Relaxed structures from a DFT study of C on Si's site at the 30° Shockley partial in Si (Fd-3m)

They can include metastable forms and reference structures, such as a clean host or a free molecule. Learned potentials proposed many of the starting structures, and made any amorphous part.

The defect in the dipole's cell (CSi575, charge +2), relaxed in r2SCAN:
576
Lattice="20.5541 -18.8822 0.9265 19.5229 18.8822 -0.7957 0 0 15.3992" pbc="T T T"
Si 11.99 9.034 -0.321
Si 27.572 9.814 -0.264
Si 16.497 5.893 -0.152
Si 25.387 6.667 -0.178
Si 25.364 9.017 -0.187
Si 14.225 9.826 -0.21
Si 14.245 12.199 -0.193
Si 16.551 3.534 -0.085
Si 23.233 3.529 -0.074
Si 23.174 5.883 -0.128
Si 18.724 6.668 -0.125
Si 18.703 9.028 -0.141
Si 20.928 9.806 -0.137
Si 20.935 12.165 -0.107
Si 23.155 12.948 -0.135
Si 16.49 12.961 -0.122
Si 23.189 15.306 -0.065
Si 21.023 2.742 -0.048
Si 16.543 15.322 -0.046
Si 18.785 16.11 -0.023
Si 12.378 -0.411 0.142
Si 18.921 -0.396 0.083
Si 14.553 0.39 0.07
Si 21.129 0.386 0.062
Si 25.785 -2.732 0.242
Si 12.423 -2.779 0.267
Si 28.099 -6.644 0.397
Si 10.289 -6.037 0.437
Si 10.282 -3.728 0.437
Si 30.345 -3.415 0.424
Si 30.329 -5.814 0.492
Si 8.05 -6.734 0.555
Si 5.874 -2.776 0.67
Si 32.606 -2.705 0.839
Si 5.946 -0.393 0.848
Si 3.777 0.411 0.944
Si 39.505 -0.401 1.058
Si 37.298 0.4 1.106
Si 4.062 2.765 1.168
Si 6.329 3.533 1.243
Si 32.813 -0.372 1.305
Si 6.377 5.899 1.321
Si 33.107 3.606 1.442
Si 33.134 5.942 1.487
Si 8.626 6.654 1.518
Si 30.904 2.851 1.642
Si 28.725 6.667 1.583
Si 28.7 9.017 1.618
Si 10.874 9.85 1.574
Si 9.181 -0.624 1.718
Si 10.948 2.696 1.681
Si 13.133 5.884 1.679
Si 26.516 5.884 1.728
Si 15.349 9.043 1.731
Si 24.255 9.796 1.747
Si 24.364 2.742 1.844
Si 13.172 3.519 1.762
Si 26.566 3.532 1.775
Si 19.843 5.883 1.809
Si 15.363 6.676 1.756
Si 22.062 6.662 1.799
Si 22.037 9.017 1.785
Si 17.583 9.815 1.779
Si 24.253 12.147 1.773
Si 17.597 12.178 1.809
Si 19.828 12.957 1.824
Si 28.843 -0.373 1.915
Si 24.529 0.39 1.913
Si 17.681 2.747 1.863
Si 19.901 3.526 1.867
Si 19.876 15.316 1.901
Si 22.102 16.109 1.879
Si 15.601 -0.399 2.043
Si 22.309 -0.396 1.964
Si 11.243 0.369 2.039
Si 17.809 0.392 2.006
Si 17.951 -16.118 2.104
Si 20.178 -15.323 2.081
Si 20.19 -3.53 2.111
Si 15.728 -2.755 2.13
Si 22.412 -2.75 2.113
Si 20.238 -12.963 2.158
Si 15.822 -12.161 2.212
Si 22.468 -12.179 2.171
Si 15.825 -9.811 2.236
Si 22.49 -9.816 2.2
Si 18.042 -9.027 2.198
Si 24.723 -9.037 2.245
Si 18.023 -6.671 2.182
Si 24.717 -6.673 2.221
Si 13.572 -5.911 2.245
Si 20.242 -5.888 2.171
Si 13.527 -3.555 2.194
Si 26.916 -3.521 2.211
Si 11.391 -9.077 2.348
Si 26.948 -5.884 2.297
Si 9.168 -2.884 2.328
Si 29.138 -2.696 2.286
Si 30.895 0.605 2.291
Si 29.201 -9.844 2.399
Si 11.376 -6.737 2.37
Si 31.449 -6.647 2.454
Si 6.944 -5.964 2.499
Si 6.96 -3.623 2.546
Si 33.696 -5.898 2.661
Si 33.744 -3.535 2.747
Si 7.249 0.367 2.698
Si 36.007 -2.77 2.82
Si 2.691 -0.403 2.856
Si 0.489 0.4 2.911
Si 36.276 -0.418 3.051
Si 34.115 0.385 3.158
Si 7.475 2.708 3.152
Si 34.195 2.764 3.32
Si 32.03 6.712 3.43
Si 9.746 3.436 3.536
Si 29.798 3.704 3.54
Si 9.751 5.829 3.476
Si 29.793 6.011 3.544
Si 11.989 9.037 3.529
Si 11.985 6.654 3.576
Si 14.226 9.821 3.65
Si 27.595 9.782 3.577
Si 14.317 2.738 3.728
Si 27.659 2.763 3.709
Si 16.49 5.891 3.698
Si 23.191 5.878 3.718
Si 18.719 6.667 3.725
Si 25.405 6.664 3.665
Si 18.701 9.028 3.707
Si 25.374 9.016 3.659
Si 20.927 9.808 3.711
Si 14.245 12.192 3.677
Si 20.939 12.169 3.739
Si 16.487 12.959 3.74
Si 23.163 12.951 3.711
Si 27.707 0.397 3.823
Si 21.037 2.742 3.798
Si 16.543 3.53 3.766
Si 23.249 3.522 3.771
Si 16.539 15.32 3.826
Si 23.209 15.311 3.779
Si 18.777 16.109 3.841
Si 18.976 -0.392 3.917
Si 25.537 -0.398 3.906
Si 21.191 0.388 3.894
Si 21.266 -16.116 4.003
Si 23.51 -15.323 4.023
Si 19.067 -2.749 4.026
Si 12.226 -0.429 4.048
Si 14.442 0.386 3.95
Si 16.877 -15.315 4.052
Si 16.919 -12.958 4.121
Si 23.575 -12.962 4.101
Si 19.137 -12.173 4.092
Si 19.149 -9.814 4.12
Si 21.373 -9.033 4.122
Si 21.357 -6.673 4.105
Si 16.909 -5.892 4.108
Si 23.583 -5.896 4.131
Si 16.855 -3.537 4.053
Si 23.535 -3.538 4.063
Si 12.415 -2.776 4.124
Si 25.755 -2.746 4.099
Si 25.817 -12.186 4.163
Si 12.511 -9.838 4.249
Si 25.845 -9.817 4.184
Si 14.717 -9.032 4.169
Si 14.697 -6.681 4.159
Si 28.095 -6.657 4.248
Si 28.085 -9.037 4.298
Si 10.247 -5.922 4.291
Si 30.331 -5.836 4.345
Si 10.224 -3.559 4.299
Si 30.344 -3.449 4.279
Si 8.052 -6.747 4.402
Si 5.914 -2.795 4.511
Si 6.118 -0.43 4.634
Si 32.623 -2.73 4.665
Si 3.904 0.392 4.745
Si 30.934 0.604 4.732
Si 39.469 -0.405 4.969
Si 37.27 0.398 5.046
Si 4.079 2.756 5.006
Si 32.979 -0.406 5.059
Si 6.342 3.521 5.076
Si 6.384 5.89 5.162
Si 33.131 3.609 5.263
Si 33.142 5.946 5.333
Si 30.933 2.853 5.381
Si 8.629 6.649 5.364
Si 10.872 9.846 5.428
Si 10.92 2.682 5.545
Si 13.124 5.873 5.531
Si 28.711 6.697 5.517
Si 28.696 9.038 5.51
Si 13.157 3.503 5.616
Si 26.554 3.54 5.636
Si 26.507 5.893 5.594
Si 15.357 6.666 5.609
Si 22.066 6.661 5.641
Si 15.349 9.033 5.586
Si 22.038 9.016 5.63
Si 17.584 9.807 5.63
Si 24.255 9.794 5.592
Si 24.249 12.144 5.624
Si 28.988 -0.362 5.688
Si 17.687 2.748 5.706
Si 24.355 2.742 5.711
Si 19.905 3.526 5.711
Si 19.846 5.884 5.653
Si 17.604 12.169 5.659
Si 19.834 12.953 5.672
Si 19.888 15.313 5.748
Si 22.115 16.107 5.722
Si 15.64 -0.399 5.847
Si 17.841 0.393 5.823
Si 24.474 0.388 5.841
Si 20.174 -15.32 5.941
Si 22.27 -0.399 5.86
Si 17.946 -16.117 5.968
Si 20.236 -12.961 6.013
Si 22.466 -12.175 6.026
Si 18.042 -9.026 6.05
Si 18.019 -6.671 6.038
Si 20.237 -5.89 6.025
Si 13.536 -3.557 6.042
Si 20.183 -3.533 5.966
Si 15.736 -2.754 5.971
Si 22.402 -2.754 5.97
Si 11.088 0.35 5.987
Si 15.827 -12.157 6.058
Si 15.826 -9.807 6.087
Si 22.49 -9.813 6.052
Si 24.723 -9.033 6.097
Si 24.719 -6.669 6.071
Si 13.579 -5.911 6.088
Si 26.952 -5.879 6.145
Si 26.921 -3.512 6.059
Si 29.154 -2.692 6.129
Si 29.201 -9.85 6.25
Si 11.392 -9.073 6.178
Si 11.38 -6.735 6.174
Si 31.442 -6.652 6.314
Si 6.941 -5.973 6.349
Si 9.143 -2.876 6.303
Si 6.943 -3.631 6.422
Si 33.683 -5.888 6.524
Si 33.716 -3.517 6.617
Si 7.083 0.395 6.647
Si 35.978 -2.759 6.683
Si 2.762 -0.405 6.662
Si 0.562 0.399 6.737
Si 9.137 -0.621 6.956
Si 36.109 -0.395 6.963
Si 7.445 2.725 7.022
Si 33.888 0.425 7.101
Si 34.148 2.782 7.183
Si 9.743 5.833 7.331
Si 32.035 6.71 7.28
Si 9.73 3.444 7.393
Si 29.872 3.501 7.41
Si 29.847 5.872 7.404
Si 11.982 6.652 7.428
Si 11.99 9.032 7.378
Si 27.575 9.808 7.439
Si 16.498 5.892 7.546
Si 25.386 6.67 7.518
Si 25.364 9.019 7.511
Si 14.226 9.822 7.5
Si 14.247 12.195 7.527
Si 14.33 2.738 7.573
Si 27.669 2.761 7.559
Si 16.552 3.533 7.613
Si 23.231 3.528 7.624
Si 23.175 5.882 7.571
Si 18.725 6.667 7.573
Si 18.704 9.027 7.558
Si 20.929 9.805 7.56
Si 20.937 12.164 7.591
Si 23.157 12.947 7.562
Si 16.491 12.958 7.583
Si 23.191 15.305 7.634
Si 25.677 -0.395 7.745
Si 27.901 0.423 7.652
Si 21.022 2.742 7.651
Si 16.546 15.319 7.665
Si 18.788 16.108 7.684
Si 21.286 -16.115 7.847
Si 12.379 -0.411 7.84
Si 18.927 -0.395 7.783
Si 14.554 0.39 7.767
Si 21.137 0.387 7.764
Si 16.853 -15.321 7.909
Si 23.525 -15.324 7.863
Si 23.582 -12.963 7.946
Si 19.131 -12.176 7.945
Si 16.845 -3.536 7.907
Si 23.54 -3.532 7.913
Si 19.056 -2.75 7.881
Si 16.909 -12.962 7.974
Si 25.824 -12.192 8.008
Si 19.149 -9.816 7.972
Si 25.847 -9.822 8.032
Si 14.711 -9.036 8.022
Si 21.373 -9.032 7.974
Si 14.686 -6.684 8.013
Si 21.361 -6.672 7.956
Si 16.898 -5.892 7.961
Si 23.588 -5.892 7.982
Si 12.423 -2.779 7.966
Si 25.768 -2.747 7.951
Si 12.496 -9.825 8.1
Si 28.084 -9.039 8.148
Si 28.089 -6.658 8.1
Si 10.29 -6.038 8.136
Si 10.283 -3.728 8.135
Si 30.322 -3.44 8.14
Si 30.321 -5.832 8.201
Si 8.051 -6.738 8.255
Si 5.876 -2.778 8.367
Si 32.58 -2.692 8.543
Si 5.948 -0.395 8.546
Si 3.78 0.41 8.644
Si 39.518 -0.406 8.784
Si 37.315 0.396 8.852
Si 4.062 2.765 8.867
Si 6.33 3.532 8.943
Si 6.377 5.898 9.021
Si 32.754 -0.356 9.071
Si 33.112 3.604 9.151
Si 33.134 5.942 9.19
Si 8.626 6.652 9.219
Si 28.715 6.686 9.324
Si 28.696 9.031 9.339
Si 10.876 9.843 9.276
Si 9.182 -0.624 9.414
Si 10.948 2.695 9.379
Si 30.919 2.823 9.405
Si 13.134 5.882 9.378
Si 26.506 5.899 9.433
Si 15.352 9.036 9.434
Si 24.254 9.797 9.446
Si 24.352 2.744 9.55
Si 13.173 3.518 9.461
Si 26.544 3.551 9.476
Si 19.842 5.883 9.508
Si 15.364 6.672 9.456
Si 22.061 6.663 9.497
Si 22.037 9.018 9.483
Si 17.585 9.812 9.479
Si 24.253 12.147 9.472
Si 17.601 12.174 9.51
Si 19.831 12.953 9.524
Si 24.512 0.392 9.649
Si 17.68 2.746 9.562
Si 19.9 3.526 9.566
Si 19.882 15.312 9.603
Si 22.107 16.107 9.58
Si 15.6 -0.399 9.742
Si 22.298 -0.396 9.682
Si 28.862 -0.373 9.688
Si 11.244 0.369 9.737
Si 17.808 0.391 9.704
Si 17.963 -16.118 9.806
Si 20.186 -15.322 9.783
Si 20.187 -3.532 9.815
Si 15.728 -2.755 9.83
Si 22.408 -2.751 9.82
Si 20.24 -12.963 9.86
Si 15.823 -12.162 9.914
Si 22.469 -12.179 9.873
Si 15.825 -9.811 9.937
Si 22.489 -9.817 9.902
Si 18.042 -9.027 9.899
Si 24.721 -9.039 9.946
Si 18.021 -6.672 9.884
Si 24.712 -6.676 9.923
Si 13.572 -5.909 9.946
Si 20.241 -5.889 9.874
Si 13.527 -3.554 9.894
Si 26.905 -3.528 9.916
Si 26.943 -5.89 9.999
Si 9.169 -2.884 10.026
Si 29.125 -2.708 10.002
Si 29.201 -9.847 10.101
Si 11.39 -9.072 10.053
Si 11.376 -6.732 10.073
Si 31.45 -6.657 10.156
Si 6.944 -5.963 10.197
Si 6.961 -3.622 10.245
Si 30.872 0.619 10.28
Si 33.686 -5.876 10.37
Si 7.252 0.367 10.396
Si 33.716 -3.499 10.46
Si 35.994 -2.771 10.523
Si 2.705 -0.406 10.56
Si 0.509 0.399 10.621
Si 36.237 -0.42 10.781
Si 34.063 0.393 10.901
Si 7.476 2.707 10.852
Si 34.218 2.766 11.014
Si 32.03 6.71 11.132
Si 9.746 3.435 11.236
Si 9.752 5.828 11.177
Si 11.991 9.033 11.229
Si 29.802 3.677 11.272
Si 29.803 5.993 11.27
Si 11.987 6.652 11.277
Si 14.226 9.822 11.347
Si 27.588 9.797 11.286
Si 14.316 2.738 11.428
Si 27.644 2.783 11.398
Si 16.491 5.888 11.398
Si 23.184 5.883 11.42
Si 18.719 6.666 11.424
Si 25.396 6.671 11.369
Si 18.703 9.027 11.407
Si 25.369 9.022 11.362
Si 20.928 9.807 11.41
Si 14.244 12.195 11.372
Si 20.942 12.167 11.439
Si 23.165 12.95 11.411
Si 16.488 12.958 11.437
Si 27.719 0.43 11.545
Si 21.03 2.743 11.5
Si 16.543 3.528 11.466
Si 23.24 3.527 11.474
Si 16.538 15.319 11.521
Si 23.213 15.309 11.479
Si 18.778 16.106 11.538
Si 18.965 -0.394 11.62
Si 25.554 -0.395 11.634
Si 14.44 0.387 11.649
Si 21.174 0.389 11.6
Si 21.273 -16.115 11.706
Si 23.514 -15.321 11.724
Si 19.062 -2.75 11.729
Si 12.225 -0.428 11.747
Si 16.894 -15.313 11.751
Si 16.921 -12.959 11.822
Si 23.577 -12.96 11.802
Si 19.139 -12.171 11.793
Si 19.151 -9.813 11.822
Si 21.375 -9.03 11.824
Si 21.359 -6.671 11.808
Si 16.906 -5.894 11.81
Si 23.587 -5.891 11.834
Si 16.852 -3.539 11.755
Si 23.538 -3.534 11.768
Si 12.415 -2.775 11.824
Si 25.761 -2.738 11.807
Si 25.818 -12.185 11.864
Si 25.846 -9.816 11.885
Si 14.715 -9.035 11.871
Si 14.695 -6.684 11.86
Si 28.094 -6.659 11.949
Si 12.51 -9.84 11.951
Si 28.084 -9.038 12
Si 10.246 -5.918 11.993
Si 30.329 -5.854 12.044
Si 10.223 -3.556 11.999
Si 30.342 -3.476 11.97
Si 8.048 -6.735 12.107
Si 5.916 -2.794 12.21
Si 6.127 -0.43 12.334
Si 32.564 -2.639 12.357
Si 3.915 0.392 12.447
C 30.932 0.642 12.384
Si 39.475 -0.408 12.666
Si 32.641 -0.234 12.704
Si 37.277 0.4 12.74
Si 4.082 2.756 12.707
Si 6.344 3.522 12.777
Si 33.089 3.534 12.943
Si 6.386 5.891 12.862
Si 30.943 2.545 12.959
Si 33.109 5.891 13.026
Si 8.631 6.65 13.064
Si 10.875 9.846 13.128
Si 29.272 -0.201 13.22
Si 10.92 2.682 13.245
Si 13.124 5.872 13.232
Si 28.707 6.703 13.217
Si 28.694 9.043 13.209
Si 13.157 3.503 13.316
Si 26.551 3.543 13.338
Si 26.503 5.895 13.293
Si 15.358 6.665 13.307
Si 22.062 6.663 13.343
Si 15.35 9.031 13.281
Si 22.036 9.018 13.332
Si 17.585 9.807 13.329
Si 24.253 9.795 13.296
Si 24.248 12.145 13.326
Si 17.684 2.748 13.408
Si 24.351 2.746 13.409
Si 19.902 3.528 13.414
Si 19.844 5.885 13.355
Si 17.604 12.169 13.357
Si 19.835 12.952 13.371
Si 19.888 15.312 13.445
Si 22.116 16.107 13.42
Si 15.634 -0.399 13.548
Si 17.834 0.393 13.525
Si 24.459 0.392 13.541
Si 20.181 -15.315 13.642
Si 22.259 -0.401 13.559
Si 17.954 -16.114 13.669
Si 20.241 -12.955 13.713
Si 22.472 -12.165 13.726
Si 18.031 -9.04 13.75
Si 18.013 -6.681 13.738
Si 20.233 -5.895 13.725
Si 13.534 -3.557 13.742
Si 20.18 -3.537 13.667
Si 15.733 -2.755 13.671
Si 22.399 -2.754 13.672
Si 11.088 0.35 13.688
Si 15.802 -12.191 13.756
Si 15.813 -9.832 13.786
Si 22.5 -9.8 13.752
Si 24.737 -9.012 13.797
Si 24.744 -6.639 13.771
Si 13.578 -5.911 13.788
Si 26.986 -5.829 13.842
Si 26.979 -3.44 13.754
Si 29.239 -2.575 13.796
Si 29.203 -9.849 13.949
Si 11.39 -9.072 13.878
Si 11.379 -6.734 13.874
Si 31.444 -6.654 14.011
Si 9.142 -2.873 14.005
Si 6.937 -5.965 14.052
Si 6.942 -3.625 14.124
Si 33.678 -5.865 14.203
Si 33.703 -3.484 14.283
Si 7.085 0.396 14.35
Si 35.97 -2.754 14.369
Si 2.768 -0.405 14.359
Si 0.57 0.4 14.429
Si 36.056 -0.386 14.607
Si 9.138 -0.62 14.66
Si 33.815 0.441 14.712
Si 7.446 2.725 14.722
Si 34.141 2.783 14.875
Si 29.904 3.421 15
Si 9.744 5.833 15.031
Si 32.031 6.694 14.97
Si 9.73 3.444 15.093
Si 29.86 5.816 15.054
Si 11.982 6.653 15.128
Si 27.976 0.42 15.239
Si 27.684 2.751 15.245
Si 14.33 2.739 15.274
Si 25.721 -0.385 15.395
Si 21.288 -16.114 15.548
Si 16.847 -15.321 15.604
Si 23.527 -15.322 15.563
Si 23.585 -12.96 15.645
Si 19.128 -12.175 15.642
Si 16.843 -3.538 15.606
Si 23.554 -3.525 15.607
Si 19.053 -2.751 15.58
Si 16.905 -12.964 15.671
Si 25.826 -12.187 15.706
Si 19.15 -9.816 15.67
Si 25.852 -9.815 15.73
Si 14.707 -9.044 15.719
Si 21.375 -9.029 15.672
Si 14.684 -6.69 15.711
Si 21.366 -6.669 15.653
Si 16.895 -5.895 15.66
Si 23.595 -5.884 15.679
Si 12.494 -9.837 15.795
Si 28.088 -9.029 15.845
